Relaxed structures: Hg0.5Zn0.5Se/In0.6875Al0.3125P on In0.25Ga0.75As(110)

Each layer is strained to the substrate's lattice, and an alloy is one quasirandom cell.

Bulk Hg0.5Zn0.5Se, strained in its (110) plane (8 Hg, 16 Se and 8 Zn atoms), relaxed in r2SCAN+rVV10:
32
Lattice="8.1459 0 0 0 11.52 0 0 0 8.5225" pbc="T T T"
Se 6.047 4.138 0.924
Se 2.132 10.065 0.924
Hg 8.058 0.013 1.01
Hg 8.033 5.849 0.982
Hg 4.074 5.935 1.004
Zn 4.117 11.434 1.02
Se 2.013 4.299 1.114
Se 5.983 9.892 1.072
Se 4.116 1.087 3.187
Hg 6.07 2.901 3.249
Se 8.049 7.33 3.165
Hg 2.111 8.788 3.24
Se 0.006 1.273 3.327
Hg 2.15 2.814 3.287
Se 4.214 7.182 3.333
Zn 6.085 8.723 3.254
Hg 8.077 5.847 5.326
Se 6.114 10.045 5.334
Se 2.147 4.432 5.356
Zn 4.099 5.845 5.367
Zn 4.117 11.455 5.358
Zn 8.095 11.472 5.357
Se 5.959 4.289 5.487
Se 2.031 10.196 5.474
Se 8.053 1.419 7.298
Se 4.075 7.337 7.3
Zn 6.076 2.799 7.418
Se 0.003 7.454 7.433
Zn 2.071 8.73 7.418
Zn 6.082 8.729 7.42
Se 4.224 1.231 7.453
Hg 2.145 2.836 7.469

Bulk In0.6875Al0.3125P, strained in its (110) plane (5 Al, 11 In and 16 P atoms), relaxed in r2SCAN+rVV10:
32
Lattice="8.1459 0 0 0 11.52 0 0 0 8.1175" pbc="T T T"
P 2.046 9.96 0.914
P 6.12 4.323 1.009
P 2.027 4.351 1.016
In 4.09 5.845 0.994
In 8.131 5.838 0.992
P 6.098 9.873 1.016
In 4.093 11.43 0.999
In 8.125 11.436 0.999
P 4.071 1.386 3.045
P 8.044 7.295 3.043
In 2.031 2.879 3.082
In 6.114 2.872 3.084
In 2.042 8.638 3.08
Al 6.109 8.637 3.077
P 0 1.321 3.155
P 4.176 7.234 3.153
P 6.007 4.44 5.085
P 2.138 4.468 5.073
Al 4.09 5.848 5.089
In 8.131 5.837 5.093
P 6.21 9.989 5.074
In 4.092 11.429 5.09
Al 8.129 11.442 5.09
P 1.936 10.076 5.176
P 8.135 1.348 6.991
P 4.074 7.321 6.989
P 4.079 1.414 7.103
In 2.03 2.886 7.066
In 6.114 2.878 7.067
P 0.002 7.383 7.1
Al 2.036 8.643 7.067
Al 6.111 8.639 7.071

A superlattice of the two layers (10 Al, 16 Hg, 22 In, 32 P, 32 Se and 16 Zn atoms), relaxed in r2SCAN:
128
Lattice="8.1459 0 0 0 11.52 0 0 0 33.2801" pbc="T T T"
Hg 8.092 0.121 0.801
Hg 4.061 6.046 0.763
Hg 8.104 5.988 0.8
Se 6.012 9.876 1.031
Se 2.12 9.97 0.95
Zn 4.091 11.429 0.992
Se 2.025 4.298 1.121
Se 6.09 4.269 1.157
Se 4.107 1.001 3.21
Se 8.036 7.238 3.171
Zn 6.073 8.618 3.242
Se 0.018 1.119 3.28
Hg 2.124 2.72 3.254
Hg 6.103 2.755 3.337
Se 4.213 7.074 3.279
Hg 2.103 8.635 3.316
Se 2.149 4.35 5.326
Zn 4.097 5.783 5.346
Hg 8.077 5.767 5.336
Se 6.102 9.956 5.327
Zn 4.122 11.383 5.379
Zn 8.085 11.376 5.357
Se 5.956 4.22 5.523
Se 2.035 10.126 5.489
Se 8.038 1.335 7.303
Se 4.071 7.251 7.311
Se 0.005 7.382 7.438
Zn 6.077 8.648 7.428
Zn 2.076 8.659 7.431
Se 4.214 1.178 7.456
Zn 6.073 2.738 7.458
Hg 2.119 2.776 7.454
Se 6.051 4.075 9.481
Hg 8.037 5.788 9.518
Se 2.137 9.992 9.459
Zn 4.119 11.366 9.518
Hg 8.059 11.449 9.549
Se 2.006 4.217 9.64
Hg 4.062 5.861 9.558
Se 5.977 9.817 9.603
Se 4.116 1.012 11.681
Se 8.048 7.288 11.691
Hg 2.139 2.724 11.814
Hg 6.076 2.815 11.795
Hg 2.116 8.733 11.787
Zn 6.077 8.667 11.809
Se 0.002 1.173 11.891
Se 4.213 7.121 11.891
Hg 8.111 5.763 13.809
Zn 4.114 11.378 13.837
Se 2.166 4.347 13.875
Zn 4.104 5.786 13.935
Se 6.105 9.96 13.919
Zn 8.094 11.385 13.94
Se 5.98 4.24 14.001
Se 2.037 10.108 14.039
Se 4.178 1.338 15.811
Se 8.046 1.367 15.898
Se 4.075 7.262 15.917
Zn 6.093 2.855 16.025
Se 0 7.361 15.956
Zn 2.061 8.712 16.054
Zn 6.088 8.719 16.086
Hg 2.073 2.975 16.175
P 6.108 4.239 17.905
P 2.044 10.037 17.957
In 4.099 11.454 18.042
P 2.02 4.423 18.134
In 4.135 5.789 18.135
In 8.069 5.799 18.06
P 6.091 9.924 18.101
In 8.111 11.439 18.124
P 4.074 1.455 20.057
In 6.114 2.942 20.086
P 8.034 7.34 20.055
In 2.038 8.693 20.092
Al 6.109 8.699 20.135
P 8.139 1.393 20.217
In 2.029 2.927 20.167
P 4.182 7.292 20.201
P 2.142 4.532 22.141
P 6.008 4.499 22.104
Al 4.093 5.908 22.135
In 8.133 5.897 22.122
P 6.211 10.049 22.127
In 4.088 11.483 22.106
Al 8.13 11.497 22.133
P 1.933 10.124 22.203
P 8.138 1.411 24.023
P 4.077 7.386 24.022
P 4.08 1.461 24.135
In 2.036 2.941 24.125
In 6.112 2.934 24.091
P 0.002 7.446 24.128
Al 2.038 8.706 24.101
Al 6.112 8.703 24.114
In 4.092 5.903 26.129
In 8.13 5.898 26.134
P 2.049 10.023 26.066
In 8.127 11.498 26.139
P 2.029 4.415 26.184
P 6.12 4.379 26.157
P 6.101 9.938 26.171
In 4.096 11.497 26.175
P 4.074 1.456 28.231
P 8.044 7.343 28.193
In 2.04 8.695 28.228
Al 6.112 8.695 28.222
P 0.001 1.398 28.276
In 2.035 2.949 28.253
In 6.113 2.947 28.25
P 4.178 7.294 28.276
Al 4.092 5.907 30.2
In 8.132 5.881 30.248
P 6.206 10.078 30.196
Al 8.128 11.513 30.193
In 4.095 0.005 30.304
P 2.151 4.521 30.265
P 5.997 4.493 30.283
P 1.939 10.168 30.302
P 8.137 1.463 32.037
P 4.075 7.439 32.022
In 2.093 2.871 32.215
In 6.058 2.877 32.239
P 0.006 7.51 32.184
Al 2.048 8.724 32.169
Al 6.107 8.71 32.158
P 4.085 1.351 32.438
